Relaxed crystal structures

Mn40Fe15B (P1), relaxed in r2SCAN:
{"group": "P1", "cell": {"a": 12.163, "b": 8.75, "c": 7.127, "alpha": 96.25, "beta": 96.9, "gamma": 96.14}, "sites": [["B", "1a", 0.0563, 0.0656, 0.5984], ["Fe", "1a", 0.9322, 0.1021, 0.9204], ["Fe", "1a", 0.9311, 0.3386, 0.3757], ["Fe", "1a", 0.0619, 0.327, 0.1164], ["Fe", "1a", 0.579, 0.3457, 0.6045], ["Fe", "1a", 0.4363, 0.3583, 0.9022], ["Fe", "1a", 0.4322, 0.0866, 0.3618], ["Fe", "1a", 0.5599, 0.081, 0.1046], ["Fe", "1a", 0.069, 0.593, 0.6202], ["Fe", "1a", 0.9424, 0.5988, 0.8812], ["Fe", "1a", 0.927, 0.8414, 0.3969], ["Fe", "1a", 0.0702, 0.8318, 0.0825], ["Fe", "1a", 0.5667, 0.8481, 0.6294], ["Fe", "1a", 0.4433, 0.849, 0.8942], ["Fe", "1a", 0.4234, 0.5905, 0.396], ["Fe", "1a", 0.5662, 0.5776, 0.0945], ["Mn", "1a", 0.0056, 0.0769, 0.2767], ["Mn", "1a", 0.008, 0.3248, 0.7437], ["Mn", "1a", 0.4999, 0.3423, 0.2529], ["Mn", "1a", 0.4936, 0.1035, 0.7334], ["Mn", "1a", -0.0021, 0.5983, 0.25], ["Mn", "1a", -0.0005, 0.8541, 0.7359], ["Mn", "1a", 0.5033, 0.8303, 0.2621], ["Mn", "1a", 0.504, 0.5926, 0.7433], ["Mn", "1a", 0.1339, 0.0936, 0.9244], ["Mn", "1a", 0.8678, 0.0843, 0.5475], ["Mn", "1a", 0.8542, 0.35, 0.0283], ["Mn", "1a", 0.1437, 0.3279, 0.4747], ["Mn", "1a", 0.6423, 0.3375, 0.9576], ["Mn", "1a", 0.3681, 0.336, 0.5379], ["Mn", "1a", 0.352, 0.0951, 0.0105], ["Mn", "1a", 0.6428, 0.0933, 0.4656], ["Mn", "1a", 0.147, 0.5825, 0.9711], ["Mn", "1a", 0.8571, 0.5911, 0.5287], ["Mn", "1a", 0.8635, 0.8398, 0.0465], ["Mn", "1a", 0.1329, 0.8555, 0.4558], ["Mn", "1a", 0.6499, 0.8358, 0.9735], ["Mn", "1a", 0.356, 0.8446, 0.5369], ["Mn", "1a", 0.36, 0.5962, 0.0426], ["Mn", "1a", 0.6354, 0.5981, 0.4586], ["Mn", "1a", 0.2104, 0.0884, 0.2819], ["Mn", "1a", 0.7895, 0.0934, 0.1864], ["Mn", "1a", 0.7941, 0.3357, 0.6712], ["Mn", "1a", 0.2194, 0.3469, 0.8335], ["Mn", "1a", 0.7099, 0.3448, 0.3143], ["Mn", "1a", 0.2891, 0.346, 0.1848], ["Mn", "1a", 0.2694, 0.0999, 0.6482], ["Mn", "1a", 0.7112, 0.0914, 0.8246], ["Mn", "1a", 0.208, 0.5944, 0.3307], ["Mn", "1a", 0.7866, 0.5948, 0.1755], ["Mn", "1a", 0.7899, 0.841, 0.6885], ["Mn", "1a", 0.218, 0.8348, 0.8191], ["Mn", "1a", 0.7144, 0.8425, 0.3314], ["Mn", "1a", 0.2901, 0.8376, 0.1787], ["Mn", "1a", 0.2932, 0.5856, 0.683], ["Mn", "1a", 0.7163, 0.5852, 0.8166]]}

Mn40Fe15Be (P1), relaxed in r2SCAN:
{"group": "P1", "cell": {"a": 11.398, "b": 7.741, "c": 8.634, "alpha": 71.81, "beta": 96.18, "gamma": 88.8}, "sites": [["Be", "1a", 0.0474, 0.539, 0.1283], ["Fe", "1a", 0.0471, 1.0367, 0.6269], ["Fe", "1a", 0.5451, 0.7883, 0.877], ["Fe", "1a", 0.5473, 0.2886, 0.3771], ["Fe", "1a", 0.9118, 0.6757, 0.2704], ["Fe", "1a", 0.9109, 0.1721, 0.7728], ["Fe", "1a", 0.4089, 0.9268, 0.0214], ["Fe", "1a", 0.4094, 0.427, 0.5203], ["Fe", "1a", 0.941, 0.5216, 0.8755], ["Fe", "1a", 0.9401, 0.0214, 0.3685], ["Fe", "1a", 0.4383, 0.7719, 0.6191], ["Fe", "1a", 0.4373, 0.2727, 0.1199], ["Fe", "1a", 0.0749, 0.384, 0.7268], ["Fe", "1a", 0.0757, 0.8825, 0.2239], ["Fe", "1a", 0.5753, 0.6336, 0.4752], ["Fe", "1a", 0.5746, 0.1342, 0.9766], ["Mn", "1a", 0.0074, 0.2034, 0.0391], ["Mn", "1a", 0.0091, 0.7063, 0.5371], ["Mn", "1a", 0.5066, 0.4566, 0.7875], ["Mn", "1a", 0.5071, 0.9578, 0.2877], ["Mn", "1a", -0.0208, 0.8452, 0.9612], ["Mn", "1a", -0.0228, 0.3523, 0.4614], ["Mn", "1a", 0.4772, 0.1049, 0.7092], ["Mn", "1a", 0.4781, 0.6035, 0.2078], ["Mn", "1a", 0.1471, 0.5606, 0.3923], ["Mn", "1a", 0.148, 0.0612, 0.8975], ["Mn", "1a", 0.6481, 0.8119, 0.1486], ["Mn", "1a", 0.6498, 0.312, 0.649], ["Mn", "1a", 0.8751, 0.3486, 0.1904], ["Mn", "1a", 0.8714, 0.8444, 0.6927], ["Mn", "1a", 0.3693, 0.595, 0.9409], ["Mn", "1a", 0.3707, 0.0961, 0.4417], ["Mn", "1a", 0.8389, 0.4977, 0.6047], ["Mn", "1a", 0.837, 0.9953, 0.0972], ["Mn", "1a", 0.3363, 0.7483, 0.3481], ["Mn", "1a", 0.334, 0.2506, 0.8505], ["Mn", "1a", 0.1149, 0.7147, 0.8046], ["Mn", "1a", 0.1146, 0.2137, 0.3078], ["Mn", "1a", 0.6147, 0.9632, 0.555], ["Mn", "1a", 0.6141, 0.4627, 0.0557], ["Mn", "1a", 0.1891, 0.3983, 0.9894], ["Mn", "1a", 0.1949, 0.8948, 0.4859], ["Mn", "1a", 0.695, 0.6434, 0.7383], ["Mn", "1a", 0.6979, 0.1437, 0.2371], ["Mn", "1a", 0.7688, 0.3198, 0.9154], ["Mn", "1a", 0.7686, 0.8181, 0.4142], ["Mn", "1a", 0.2657, 0.5701, 0.6622], ["Mn", "1a", 0.266, 0.0712, 0.1636], ["Mn", "1a", 0.7882, 0.6656, 0.009], ["Mn", "1a", 0.7904, 0.165, 0.5094], ["Mn", "1a", 0.29, 0.9164, 0.7584], ["Mn", "1a", 0.29, 0.4163, 0.2582], ["Mn", "1a", 0.2184, 0.742, 0.0817], ["Mn", "1a", 0.2177, 0.2399, 0.584], ["Mn", "1a", 0.7168, 0.989, 0.833], ["Mn", "1a", 0.7203, 0.49, 0.3338]]}

Mn5Fe2 (C2/m), relaxed in r2SCAN:
{"group": "C2/m", "cell": {"a": 7.127, "b": 4.382, "c": 6.665, "beta": 116.24}, "sites": [["Mn", "2a", 0, 0, 0], ["Mn", "4i", 0.14, 0, 0.4234], ["Mn", "4i", 0.4213, 0, 0.2823], ["Fe", "4i", 0.3068, 0, 0.8676]]}

Mn40Fe15P (P1), relaxed in r2SCAN:
{"group": "P1", "cell": {"a": 11.529, "b": 7.845, "c": 8.793, "alpha": 72.64, "beta": 95.52, "gamma": 88.55}, "sites": [["P", "1a", 0.0315, 0.5555, 0.1145], ["Fe", "1a", 0.0452, 1.045, 0.6231], ["Fe", "1a", 0.5509, 0.7825, 0.8817], ["Fe", "1a", 0.5525, 0.2829, 0.3822], ["Fe", "1a", 0.9152, 0.6787, 0.2669], ["Fe", "1a", 0.9157, 0.1761, 0.7692], ["Fe", "1a", 0.4272, 0.9216, 0.0209], ["Fe", "1a", 0.4305, 0.4222, 0.5225], ["Fe", "1a", 0.9477, 0.5224, 0.8687], ["Fe", "1a", 0.9479, 0.024, 0.3656], ["Fe", "1a", 0.4525, 0.7567, 0.6248], ["Fe", "1a", 0.4539, 0.2572, 0.126], ["Fe", "1a", 0.0693, 0.3828, 0.7303], ["Fe", "1a", 0.0713, 0.8869, 0.2261], ["Fe", "1a", 0.5834, 0.6251, 0.4817], ["Fe", "1a", 0.5827, 0.1243, 0.9822], ["Mn", "1a", 0.0106, 0.197, 0.0361], ["Mn", "1a", 0.0119, 0.7, 0.5346], ["Mn", "1a", 0.5192, 0.4461, 0.7962], ["Mn", "1a", 0.52, 0.9472, 0.2948], ["Mn", "1a", -0.0218, 0.8554, 0.9533], ["Mn", "1a", -0.0231, 0.3554, 0.4604], ["Mn", "1a", 0.4869, 0.105, 0.7126], ["Mn", "1a", 0.4881, 0.6049, 0.2103], ["Mn", "1a", 0.1483, 0.5612, 0.3769], ["Mn", "1a", 0.152, 0.0604, 0.8882], ["Mn", "1a", 0.6606, 0.8034, 0.1527], ["Mn", "1a", 0.6616, 0.3027, 0.6528], ["Mn", "1a", 0.8745, 0.3493, 0.1854], ["Mn", "1a", 0.8748, 0.8471, 0.6855], ["Mn", "1a", 0.3772, 0.5829, 0.9435], ["Mn", "1a", 0.3794, 0.0823, 0.4457], ["Mn", "1a", 0.8375, 0.501, 0.6014], ["Mn", "1a", 0.8371, 0.9991, 0.097], ["Mn", "1a", 0.344, 0.7417, 0.3561], ["Mn", "1a", 0.3417, 0.2459, 0.861], ["Mn", "1a", 0.1212, 0.7243, 0.7968], ["Mn", "1a", 0.1193, 0.2295, 0.301], ["Mn", "1a", 0.6242, 0.9554, 0.5636], ["Mn", "1a", 0.6247, 0.4548, 0.0649], ["Mn", "1a", 0.1868, 0.4058, 0.9914], ["Mn", "1a", 0.1895, 0.9071, 0.4826], ["Mn", "1a", 0.6999, 0.6412, 0.7438], ["Mn", "1a", 0.7029, 0.1423, 0.2434], ["Mn", "1a", 0.7726, 0.3193, 0.9157], ["Mn", "1a", 0.7738, 0.8184, 0.4136], ["Mn", "1a", 0.2639, 0.5646, 0.6598], ["Mn", "1a", 0.2666, 0.0656, 0.1666], ["Mn", "1a", 0.7944, 0.6646, 0.0054], ["Mn", "1a", 0.7976, 0.1616, 0.5065], ["Mn", "1a", 0.3081, 0.9068, 0.761], ["Mn", "1a", 0.3138, 0.4043, 0.2658], ["Mn", "1a", 0.2282, 0.7394, 0.0787], ["Mn", "1a", 0.2294, 0.2427, 0.5792], ["Mn", "1a", 0.7263, 0.9848, 0.8338], ["Mn", "1a", 0.7285, 0.4852, 0.3353]]}

Mn39Fe15GeB (P1), relaxed in r2SCAN:
{"group": "P1", "cell": {"a": 11.341, "b": 8.689, "c": 7.747, "alpha": 72.08, "beta": 88.58, "gamma": 96.18}, "sites": [["B", "1a", 0.0818, 0.4828, 0.1413], ["Fe", "1a", 0.08, 0.9779, 0.5973], ["Fe", "1a", 0.5844, 0.73, 0.8485], ["Fe", "1a", 0.5749, 0.2245, 0.3496], ["Fe", "1a", 0.9535, 0.6127, 0.2288], ["Fe", "1a", 0.9443, 0.1258, 0.7294], ["Fe", "1a", 0.4446, 0.8707, -0.0072], ["Fe", "1a", 0.4398, 0.3706, 0.4863], ["Fe", "1a", 0.9669, 0.509, 0.9404], ["Fe", "1a", 0.9138, 0.0239, 0.3953], ["Fe", "1a", 0.4177, 0.7777, 0.634], ["Fe", "1a", 0.4038, 0.2755, 0.1415], ["Fe", "1a", 0.0464, 0.3778, 0.7506], ["Fe", "1a", 0.0486, 0.8712, 0.2585], ["Fe", "1a", 0.554, 0.6283, 0.5026], ["Fe", "1a", 0.5465, 0.1314, 1.0065], ["Mn", "1a", -0.0187, 0.2047, 0.0825], ["Mn", "1a", -0.0198, 0.7046, 0.5887], ["Mn", "1a", 0.4848, 0.4643, 0.818], ["Ge", "1a", 0.4831, 0.9605, 0.3171], ["Mn", "1a", 0.0143, 0.8064, 0.9108], ["Mn", "1a", 0.0151, 0.2948, 0.407], ["Mn", "1a", 0.512, 0.0451, 0.6771], ["Mn", "1a", 0.5094, 0.5377, 0.1739], ["Mn", "1a", 0.1194, 0.5639, 0.4352], ["Mn", "1a", 0.1214, 0.0678, 0.9322], ["Mn", "1a", 0.6231, 0.8004, 0.1788], ["Mn", "1a", 0.62, 0.314, 0.6781], ["Mn", "1a", 0.8338, 0.3453, 0.2161], ["Mn", "1a", 0.8357, 0.8622, 0.7131], ["Mn", "1a", 0.3506, 0.6086, 0.9568], ["Mn", "1a", 0.3388, 0.1029, 0.4662], ["Mn", "1a", 0.8753, 0.4407, 0.5487], ["Mn", "1a", 0.8754, 0.9463, 0.0593], ["Mn", "1a", 0.3728, 0.6876, 0.3129], ["Mn", "1a", 0.3698, 0.1995, 0.8177], ["Mn", "1a", 0.1606, 0.6601, 0.7755], ["Mn", "1a", 0.1581, 0.1381, 0.2802], ["Mn", "1a", 0.658, 0.8963, 0.5267], ["Mn", "1a", 0.6464, 0.3962, 0.0326], ["Mn", "1a", 0.2014, 0.3608, 0.9746], ["Mn", "1a", 0.2229, 0.8331, 0.4577], ["Mn", "1a", 0.7295, 0.5855, 0.707], ["Mn", "1a", 0.7211, 0.083, 0.2035], ["Mn", "1a", 0.8021, 0.2742, 0.8826], ["Mn", "1a", 0.8031, 0.755, 0.3762], ["Mn", "1a", 0.2939, 0.5093, 0.6404], ["Mn", "1a", 0.2936, 0.0006, 0.132], ["Mn", "1a", 0.7795, 0.6601, 0.0316], ["Mn", "1a", 0.7674, 0.1673, 0.5358], ["Mn", "1a", 0.2736, 0.9194, 0.7885], ["Mn", "1a", 0.2639, 0.4207, 0.2872], ["Mn", "1a", 0.1929, 0.7265, 0.1068], ["Mn", "1a", 0.1984, 0.2408, 0.6082], ["Mn", "1a", 0.6987, 0.9992, 0.8633], ["Mn", "1a", 0.6979, 0.4877, 0.3566]]}
